Relaxed surfaces of PtNiZn2 (P4/mmm)

Miller indices refer to the conventional cell with roughly a = 2.8 Å, c = 6.6 Å. A slab's termination, or an adsorbate's site, needn't be the most stable one. Unless it was free, the lattice is the bulk crystal's, which may come from another functional.

A (102) slab (7 Ni, 7 Pt and 14 Zn atoms), relaxed in r2SCAN:
28
Lattice="2.8235 0 0 0 8.5818 0 0 0 27.1464" pbc="T T F"
Zn 1.412 2.963 7.025
Zn 1.412 7.404 7.099
Pt 0 5.208 7.295
Ni 0 0.869 7.372
Ni 0 7.361 9.242
Zn 1.412 0.83 9.321
Pt 0 3.053 9.3
Zn 1.412 5.314 9.431
Zn 1.412 7.516 11.321
Ni 0 5.462 11.444
Pt 0 1.19 11.496
Zn 1.412 3.423 11.51
Zn 1.412 5.633 13.463
Ni 0 3.583 13.573
Pt 0 7.874 13.573
Zn 1.412 1.533 13.684
Zn 1.412 3.743 15.636
Ni 0 1.704 15.703
Pt 0 5.977 15.65
Zn 1.412 8.232 15.825
Zn 1.412 1.852 17.715
Pt 0 4.113 17.846
Zn 1.412 6.336 17.826
Ni 0 8.387 17.904
Ni 0 6.297 19.774
Pt 0 1.959 19.851
Zn 1.412 8.344 20.047
Zn 1.412 4.203 20.121

A (110) slab (7 Ni, 7 Pt and 14 Zn atoms), relaxed in r2SCAN:
28
Lattice="3.993 0 0 0 6.4621 0 0 0 26.199" pbc="T T F"
Zn 1.997 1.705 7.018
Zn 1.997 4.757 7.018
Pt 0 0 7.149
Ni 0 3.231 7.294
Pt 1.997 0 9.112
Zn 0 1.719 9.134
Ni 1.997 3.231 9.051
Zn 0 4.743 9.134
Pt 0 0 11.114
Zn 1.997 1.755 11.092
Ni 0 3.231 11.102
Zn 1.997 4.707 11.092
Pt 1.997 0 13.1
Zn 0 1.748 13.1
Ni 1.997 3.231 13.1
Zn 0 4.714 13.1
Pt 0 0 15.085
Zn 1.997 1.755 15.107
Ni 0 3.231 15.097
Zn 1.997 4.707 15.107
Pt 1.997 0 17.087
Zn 0 1.719 17.065
Ni 1.997 3.231 17.148
Zn 0 4.743 17.065
Ni 0 3.231 18.905
Pt 0 0 19.05
Zn 1.997 1.705 19.181
Zn 1.997 4.757 19.181

A (101) slab (12 Ni, 12 Pt and 24 Zn atoms), relaxed in r2SCAN:
48
Lattice="2.8235 0 0 0 14.104 0 0 0 29.7438" pbc="T T F"
Ni 0 2.879 7.447
Zn 1.412 0.936 7.67
Zn 1.412 8.148 7.879
Pt 0 13.056 8.431
Pt 0 6.121 8.459
Zn 1.412 10.894 8.771
Zn 1.412 3.996 9.02
Ni 0 1.895 9.646
Ni 0 9.039 9.661
Zn 1.412 7.051 10.439
Zn 1.412 14.035 10.377
Pt 0 11.752 10.918
Pt 0 4.872 11.063
Zn 1.412 2.668 11.544
Zn 1.412 9.657 11.599
Ni 0 0.728 12.251
Ni 0 7.755 12.343
Zn 1.412 12.859 12.87
Zn 1.412 5.849 13.072
Pt 0 3.658 13.583
Pt 0 10.714 13.566
Zn 1.412 1.5 14.154
Zn 1.412 8.556 14.213
Ni 0 13.646 14.768
Ni 0 6.649 14.976
Zn 1.412 11.739 15.531
Zn 1.412 4.691 15.59
Pt 0 2.533 16.16
Pt 0 9.581 16.178
Zn 1.412 0.342 16.671
Zn 1.412 7.435 16.874
Ni 0 12.54 17.4
Ni 0 5.463 17.493
Zn 1.412 10.637 18.145
Zn 1.412 3.523 18.2
Pt 0 1.319 18.68
Pt 0 8.543 18.826
Zn 1.412 13.244 19.304
Zn 1.412 6.26 19.367
Ni 0 4.296 20.098
Ni 0 11.256 20.083
Zn 1.412 2.195 20.724
Zn 1.412 9.401 20.973
Pt 0 0.069 21.285
Pt 0 7.238 21.313
Zn 1.412 12.147 21.864
Zn 1.412 5.255 22.073
Ni 0 3.312 22.297

A (103) slab (7 Ni, 7 Pt and 14 Zn atoms), relaxed in r2SCAN with the first 10 atoms held:
28
Lattice="2.8235 0 0 0 10.654 0 0 0 25.6772" pbc="T T F"
Ni 0 8.124 10.861
Zn 1.412 10.148 11.186
Pt 0 1.675 11.717
Zn 1.412 3.855 12.248
Ni 0 5.879 12.573
Zn 1.412 7.903 12.899
Pt 0 10.084 13.43
Zn 1.412 1.61 13.96
Ni 0 3.634 14.286
Zn 1.412 5.658 14.611
Zn 1.412 0.408 7.252
Ni 0 2.309 7.683
Zn 1.412 4.325 7.672
Pt 0 6.356 8.436
Zn 1.412 8.46 8.64
Ni 0 10.378 9.147
Zn 1.412 1.772 9.568
Pt 0 3.932 9.98
Zn 1.412 6.103 10.57
Pt 0 7.827 15.172
Zn 1.412 10.023 15.605
Ni 0 1.377 16.03
Zn 1.412 3.426 16.256
Pt 0 5.546 16.869
Zn 1.412 7.626 17.496
Ni 0 9.655 17.509
Zn 1.412 0.887 18.147
Pt 0 3.005 18.289
